Relaxed crystal structures

Bi2Sb2S3 (R-3m), relaxed in vdW-DF-cx:
{"group": "R-3m", "cell": {"a": 4.115, "c": 38.271}, "sites": [["Bi", "6c", 0, 0, 0.287], ["Sb", "6c", 0, 0, 0.1457], ["S", "3a", 0, 0, 0], ["S", "6c", 0, 0, 0.4167]]}

PbSb2Te4 (R-3m), relaxed in vdW-DF-cx:
{"group": "R-3m", "cell": {"a": 4.359, "c": 41.342}, "sites": [["Pb", "3a", 0, 0, 0], ["Sb", "6c", 0, 0, 0.4283], ["Te", "6c", 0, 0, 0.1351], ["Te", "6c", 0, 0, 0.2853]]}

Sb4Te2S (R-3m), relaxed in vdW-DF-cx:
{"group": "R-3m", "cell": {"a": 4.21, "c": 40.16}, "sites": [["Sb", "6c", 0, 0, 0.1469], ["Sb", "6c", 0, 0, 0.2934], ["Te", "6c", 0, 0, 0.4167], ["S", "3a", 0, 0, 0]]}

GeSb2Te4 (R3m), relaxed in vdW-DF-cx:
{"group": "R3m", "cell": {"a": 4.246, "c": 40.762}, "sites": [["Ge", "3a", 0, 0, 0], ["Sb", "3a", 0, 0, 0.1422], ["Sb", "3a", 0, 0, 0.5734], ["Te", "3a", 0, 0, 0.2833], ["Te", "3a", 0, 0, 0.4334], ["Te", "3a", 0, 0, 0.7017], ["Te", "3a", 0, 0, 0.859]]}

GeSb2Se4 (R3m), relaxed in vdW-DF-cx:
{"group": "R3m", "cell": {"a": 3.991, "c": 38.418}, "sites": [["Ge", "3a", 0, 0, 0], ["Sb", "3a", 0, 0, 0.1395], ["Sb", "3a", 0, 0, 0.5712], ["Se", "3a", 0, 0, 0.2802], ["Se", "3a", 0, 0, 0.432], ["Se", "3a", 0, 0, 0.7004], ["Se", "3a", 0, 0, 0.8567]]}
